Relaxed crystal structures

Ag2Be2SnS5 (P-3m1), relaxed in r2SCAN+rVV10:
{"group": "P-3m1", "cell": {"a": 3.6, "c": 16.611}, "sites": [["Ag", "2d", "1/3", "2/3", 0.4081], ["Be", "2d", "1/3", "2/3", 0.7711], ["Sn", "1a", 0, 0, 0], ["S", "1b", 0, 0, 0.5], ["S", "2d", "1/3", "2/3", 0.2585], ["S", "2d", "1/3", "2/3", 0.908]]}

Ag2Be2SnS5 (P21), relaxed in r2SCAN+rVV10:
{"group": "P2_1", "cell": {"a": 6.698, "b": 6.176, "c": 9.948, "beta": 109.76}, "sites": [["Sn", "2a", 0.5759, 0, 0.8085], ["Ag", "2a", 0.1675, -0.0026, -0.0218], ["Be", "2a", 0.7644, -0.0169, 0.2222], ["Ag", "2a", 0.346, -0.018, 0.4159], ["Be", "2a", 0.9845, -0.0014, 0.5909], ["S", "2a", 0.5411, 0.3871, 0.7978], ["S", "2a", 0.1651, 0.4028, -0.0357], ["S", "2a", 0.7739, 0.336, 0.2377], ["S", "2a", 0.3063, 0.3925, 0.3845], ["S", "2a", 1.0127, 0.3434, 0.5978]]}

Ag2Be2SnS5 (C2), relaxed in r2SCAN+rVV10:
{"group": "C2", "cell": {"a": 12.256, "b": 5.245, "c": 12.096, "beta": 94.08}, "sites": [["Be", "2a", 0, -0.0041, 0], ["Ag", "4c", 0.8007, 0.5484, 0.0962], ["Sn", "4c", 0.5909, -0.0074, 0.2119], ["Ag", "4c", 0.3918, 0.5268, 0.3096], ["Be", "4c", 0.2013, 0.0156, 0.419], ["Be", "2b", 0, 0.5, 0.5], ["S", "4c", 0.1325, 0.7736, 0.0616], ["S", "4c", 0.9473, 0.2166, 0.1338], ["S", "4c", 0.7384, 0.7141, 0.2738], ["S", "4c", 0.555, 0.2563, 0.3742], ["S", "4c", 0.3462, 0.7955, 0.4662]]}

Ag2Be2SnS5 (Cc), relaxed in r2SCAN+rVV10:
{"group": "Cc", "cell": {"a": 6.672, "b": 18.959, "c": 6.518, "beta": 111.02}, "sites": [["Sn", "4a", 0, 0.1576, 0], ["Ag", "4a", 0.5039, 0.2425, 0.0132], ["Be", "4a", 0.0228, 0.3628, 0.0066], ["Ag", "4a", 0.5509, 0.4668, 0.0506], ["Be", "4a", 0.0174, 0.5454, -0.0058], ["S", "4a", 0.3906, 0.1317, 0.1426], ["S", "4a", 0.8998, 0.2713, 0.1001], ["S", "4a", 0.3613, 0.3541, 0.1073], ["S", "4a", 0.9394, 0.4539, 0.1437], ["S", "4a", 0.3481, 0.5636, 0.1428]]}

Ag2Be2SnS5 (Pna21), relaxed in r2SCAN+rVV10:
{"group": "Pna2_1", "cell": {"a": 6.486, "b": 18.845, "c": 6.333}, "sites": [["Ag", "4a", 0.1823, 0.2878, 0.029], ["Sn", "4a", 0.6551, 0.4061, -0.0154], ["Ag", "4a", 0.1782, 0.5071, 0], ["Be", "4a", 0.6638, 0.6125, -0.0023], ["Be", "4a", 0.1677, 0.7047, -0.0068], ["S", "4a", 0.1598, 0.2973, 0.4127], ["S", "4a", 0.6475, 0.3823, 0.3699], ["S", "4a", 0.1935, 0.4811, 0.3868], ["S", "4a", 0.6773, 0.6032, 0.3301], ["S", "4a", 0.1559, 0.6885, 0.3265]]}

Ag2Be2SnS5 (P21), relaxed in r2SCAN+rVV10:
{"group": "P2_1", "cell": {"a": 6.608, "b": 6.206, "c": 10.016, "beta": 109.58}, "sites": [["Sn", "2a", 0.5364, 0, 0.7902], ["Ag", "2a", 0.1987, 0.0103, 0.0182], ["Be", "2a", 0.7932, 0.0113, 0.2042], ["Be", "2a", 0.3782, -0.0012, 0.3979], ["Ag", "2a", 0.9605, 0.0217, 0.5558], ["S", "2a", 0.4972, 0.3936, 0.7658], ["S", "2a", 0.1823, 0.4117, -0.0071], ["S", "2a", 0.7949, 0.3485, 0.2103], ["S", "2a", 0.3967, 0.3504, 0.4168], ["S", "2a", 0.9319, 0.3954, 0.6452]]}

Ag2Be2SnS5 (P21), relaxed in r2SCAN+rVV10:
{"group": "P2_1", "cell": {"a": 6.894, "b": 6.353, "c": 36.521, "beta": 90.42}, "sites": [["Ag", "2a", 0.1657, 0.0098, 0.0009], ["Be", "2a", 0.6607, -0.0071, 0.0511], ["Ag", "2a", 0.1704, 0.0095, 0.1023], ["Sn", "2a", 0.6509, -0.0034, 0.1533], ["Ag", "2a", 0.1735, 0.0085, 0.2062], ["Be", "2a", 0.6674, -0.0064, 0.2555], ["Ag", "2a", 0.1776, 0.004, 0.3088], ["Sn", "2a", 0.6697, -0.0026, 0.3586], ["Be", "2a", 0.2186, -0.0034, 0.4077], ["Be", "2a", 0.6676, -0.0197, 0.457], ["Be", "2a", 0.2804, 0.0045, 0.4983], ["Be", "2a", 0.6356, -0.1158, 0.5468], ["Ag", "2a", 0.1133, 0, 0.5895], ["Be", "2a", 0.6406, -0.0277, 0.6401], ["Ag", "2a", 0.1457, 0.0056, 0.6927], ["Sn", "2a", 0.6309, -0.004, 0.7443], ["Ag", "2a", 0.1544, 0.0095, 0.7966], ["Be", "2a", 0.6515, -0.007, 0.8465], ["Ag", "2a", 0.1607, 0.0101, 0.8976], ["Sn", "2a", 0.6426, -0.0037, 0.9488], ["S", "2a", 0.1804, 0.3981, -0.0041], ["S", "2a", 0.6635, 0.3227, 0.0509], ["S", "2a", 0.1854, 0.3983, 0.1065], ["S", "2a", 0.627, 0.3736, 0.1531], ["S", "2a", 0.1912, 0.397, 0.2006], ["S", "2a", 0.6753, 0.323, 0.2554], ["S", "2a", 0.2007, 0.3969, 0.3112], ["S", "2a", 0.6462, 0.3749, 0.3585], ["S", "2a", 0.2174, 0.3309, 0.4041], ["S", "2a", 0.6591, 0.3253, 0.4569], ["S", "2a", 0.2033, 0.3191, 0.4988], ["S", "2a", 0.6309, 0.3654, 0.5488], ["S", "2a", 0.1254, 0.3981, 0.5893], ["S", "2a", 0.6518, 0.3273, 0.6374], ["S", "2a", 0.1712, 0.3949, 0.6977], ["S", "2a", 0.6114, 0.374, 0.7429], ["S", "2a", 0.1734, 0.3975, 0.7914], ["S", "2a", 0.6553, 0.3229, 0.8459], ["S", "2a", 0.1762, 0.3985, 0.9019], ["S", "2a", 0.6178, 0.3734, 0.9485]]}

Ag2Be2SnS5 (Cc), relaxed in r2SCAN+rVV10:
{"group": "Cc", "cell": {"a": 12.713, "b": 6.669, "c": 10.011, "beta": 113.9}, "sites": [["Sn", "4a", 0, 0.1854, 0], ["Ag", "4a", 0.11, 0.6816, 0.1657], ["Be", "4a", 0.2064, 0.1303, 0.3855], ["Ag", "4a", 0.318, 0.67, 0.5956], ["Be", "4a", 0.3997, 0.1599, 0.7918], ["S", "4a", 0.8361, 0.2076, 0.0701], ["S", "4a", 0.9717, 0.6181, 0.2889], ["S", "4a", 0.0455, 0.1441, 0.4255], ["S", "4a", 0.1658, 0.6901, 0.6994], ["S", "4a", 0.2711, 0.1446, 0.8649]]}

Ag2Be2SnS5 (P21/c), relaxed in r2SCAN+rVV10:
{"group": "P2_1/c", "cell": {"a": 6.733, "b": 6.102, "c": 20.102, "beta": 110.2}, "sites": [["Sn", "4e", 0.5799, 0.8368, 0.4067], ["Ag", "4e", 0.1553, 0.8383, -0.0027], ["Be", "4e", 0.7593, 0.8161, 0.114], ["Ag", "4e", 0.3542, 0.8094, 0.2151], ["Be", "4e", 0.9863, 0.8362, 0.2971], ["S", "4e", 0.5433, 0.2288, 0.3943], ["S", "4e", 0.1646, 0.2891, -0.024], ["S", "4e", 0.7698, 0.1733, 0.1179], ["S", "4e", 0.2978, 0.224, 0.1874], ["S", "4e", 0.0124, 0.182, 0.2966]]}

Ag2Be2SnS5 (P2/m), relaxed in r2SCAN+rVV10:
{"group": "P2/m", "cell": {"a": 5.582, "b": 3.616, "c": 9.049, "beta": 81.91}, "sites": [["Sn", "1a", 0, 0, 0], ["S", "1h", 0.5, 0.5, 0.5], ["S", "2m", 0.2199, 0, 0.2437], ["S", "2n", 0.7287, 0.5, 0.1164], ["Be", "2n", 0.4075, 0.5, 0.2757], ["Ag", "2m", 0.1746, 0, 0.5956]]}

Ag2Be2SnS5 (C2), relaxed in r2SCAN+rVV10:
{"group": "C2", "cell": {"a": 18.967, "b": 5.504, "c": 7.487, "beta": 99.51}, "sites": [["Ag", "2a", 0, 0, 0], ["Ag", "4c", 0.217, 0.0191, 0.1277], ["Sn", "4c", 0.4026, 0.0105, 0.2166], ["Be", "4c", 0.6106, 0.0112, 0.3001], ["Be", "4c", 0.7965, 0.026, 0.4245], ["Ag", "2b", 0, -0.0092, 0.5], ["S", "4c", 0.609, 0.231, 0.0657], ["S", "4c", 0.8123, 0.2005, 0.1842], ["S", "4c", 0.0165, 0.3039, 0.2628], ["S", "4c", 0.2035, 0.3006, 0.3743], ["S", "4c", 0.3866, 0.2679, 0.4801]]}

Ag2Be2SnS5 (P1), relaxed in r2SCAN+rVV10:
{"group": "P1", "cell": {"a": 6.38, "b": 6.263, "c": 10.254, "alpha": 90.04, "beta": 108.63, "gamma": 90.14}, "sites": [["Sn", "1a", 0.567, 0, 0.79], ["Ag", "1a", 0.1619, 0.0057, 0.0088], ["Ag", "1a", 0.8126, 0.01, 0.2203], ["Be", "1a", 0.3605, -0.0192, 0.4099], ["Be", "1a", 0.9836, 0.0054, 0.5774], ["Sn", "1a", 0.4353, 0.5044, 0.2114], ["Be", "1a", 0.837, 0.4986, 0.008], ["Ag", "1a", 0.1973, 0.5076, 0.7692], ["Ag", "1a", 0.6654, 0.5064, 0.612], ["Be", "1a", 0.0492, 0.4934, 0.4015], ["S", "1a", 0.6048, 0.3794, 0.8304], ["S", "1a", 0.1495, 0.4064, 0.0027], ["S", "1a", 0.8017, 0.4075, 0.2017], ["S", "1a", 0.3454, 0.3371, 0.4008], ["S", "1a", 0.9764, 0.3322, 0.5532], ["S", "1a", 0.4318, 0.8871, 0.2342], ["S", "1a", 0.7955, 0.831, 0.9953], ["S", "1a", 0.1939, 0.908, 0.7731], ["S", "1a", 0.6505, 0.9032, 0.58], ["S", "1a", 0.0768, 0.8352, 0.4266]]}

Ag2Be2SnS5 (Pc), relaxed in r2SCAN+rVV10:
{"group": "Pn", "cell": {"a": 19.334, "b": 6.488, "c": 6.187, "beta": 89.82}, "sites": [["Sn", "2a", 0.995, 0.9301, 0], ["Be", "2a", 0.1009, 0.4342, -0.0005], ["Ag", "2a", 0.208, 0.9325, -0.0136], ["Be", "2a", 0.2968, 0.4233, -0.0241], ["Be", "2a", 0.385, 0.9379, -0.0275], ["Ag", "2a", 0.4754, 0.4389, -0.0219], ["Ag", "2a", 0.5972, 0.8917, -0.0101], ["Sn", "2a", 0.704, 0.4143, -0.0114], ["Be", "2a", 0.8038, 0.9012, -0.0024], ["Ag", "2a", 0.9024, 0.4132, -0.0022], ["S", "2a", 0.9836, 0.9481, 0.3853], ["S", "2a", 0.0978, 0.4697, 0.3343], ["S", "2a", 0.2137, 0.9435, 0.3973], ["S", "2a", 0.2983, 0.3886, 0.3315], ["S", "2a", 0.3876, 0.9525, 0.3327], ["S", "2a", 0.5134, 0.4181, 0.3755], ["S", "2a", 0.5959, 0.8743, 0.3976], ["S", "2a", 0.6974, 0.4497, 0.3821], ["S", "2a", 0.8093, 0.8699, 0.3364], ["S", "2a", 0.8714, 0.3673, 0.3884]]}

Ag2Be2SnS5 (P1), relaxed in r2SCAN+rVV10:
{"group": "P1", "cell": {"a": 6.543, "b": 6.167, "c": 10.163, "alpha": 89.8, "beta": 108.66, "gamma": 90.1}, "sites": [["Sn", "1a", 0.567, 0, 0.79], ["Ag", "1a", 0.1526, -0.0325, 0.9795], ["Be", "1a", 0.7572, -0.0129, 0.2127], ["Ag", "1a", 0.349, -0.0021, 0.4152], ["Be", "1a", 0.95, -0.0026, 0.5666], ["Sn", "1a", 0.449, 0.4989, 0.2125], ["Ag", "1a", 0.8479, 0.4958, 0.0078], ["Ag", "1a", 0.2184, 0.4921, 0.7622], ["Be", "1a", 0.6456, 0.4825, 0.5879], ["Be", "1a", 0.0098, 0.4958, 0.4036], ["S", "1a", 0.5982, 0.3856, 0.7712], ["S", "1a", 0.2089, 0.3793, 0.0006], ["S", "1a", 0.7973, 0.3391, 0.2243], ["S", "1a", 0.3498, 0.4068, 0.421], ["S", "1a", 0.9227, 0.343, 0.5624], ["S", "1a", 0.45, 0.8892, 0.2034], ["S", "1a", 0.8005, 0.8968, 0.0184], ["S", "1a", 0.1978, 0.8978, 0.7499], ["S", "1a", 0.6789, 0.8358, 0.6044], ["S", "1a", -0.0185, 0.8424, 0.3887]]}

Ag2Be2SnS5 (P21), relaxed in r2SCAN+rVV10:
{"group": "P2_1", "cell": {"a": 6.397, "b": 6.276, "c": 10.182, "beta": 108.44}, "sites": [["Sn", "2a", 0.5756, 0, 0.8044], ["Be", "2a", 0.155, -0.0211, -0.011], ["Ag", "2a", 0.8209, 0.0002, 0.2188], ["Ag", "2a", 0.3173, -0.0031, 0.3773], ["Be", "2a", 0.9674, -0.0076, 0.5933], ["S", "2a", 0.5946, 0.3814, 0.8384], ["S", "2a", 0.1379, 0.3306, 0.0029], ["S", "2a", 0.7966, 0.3977, 0.2019], ["S", "2a", 0.3486, 0.3957, 0.4009], ["S", "2a", 0.988, 0.314, 0.5638]]}

Ag2Be2SnS5 (P1), relaxed in r2SCAN+rVV10:
{"group": "P1", "cell": {"a": 5.553, "b": 6.488, "c": 11.914, "alpha": 92.95, "beta": 90.06, "gamma": 115.22}, "sites": [["Ag", "1a", 0, 0, 0], ["Ag", "1a", 0.0965, 0.2226, 0.3185], ["Ag", "1a", 0.2065, 0.4344, 0.567], ["Ag", "1a", 0.321, 0.6462, 0.8788], ["Be", "1a", 0.4935, 0.0184, 0.4952], ["Be", "1a", 0.6883, 0.4054, 0.1008], ["Be", "1a", 0.7748, 0.6094, 0.4031], ["Be", "1a", 0.8863, 0.8401, 0.6709], ["Sn", "1a", 0.3795, 0.8038, 0.2054], ["Sn", "1a", 0.6059, 0.2437, 0.7854], ["S", "1a", 0.0537, 0.6573, 0.0551], ["S", "1a", 0.1695, 0.8783, 0.3708], ["S", "1a", 0.2755, 0.0945, 0.631], ["S", "1a", 0.4308, 0.3344, 0.9578], ["S", "1a", 0.5343, 0.5156, 0.2473], ["S", "1a", 0.6344, 0.7685, 0.5292], ["S", "1a", 0.7484, 0.9495, 0.815], ["S", "1a", 0.7575, 0.1281, 0.145], ["S", "1a", 0.7931, 0.3143, 0.4449], ["S", "1a", 0.9748, 0.5762, 0.7271]]}
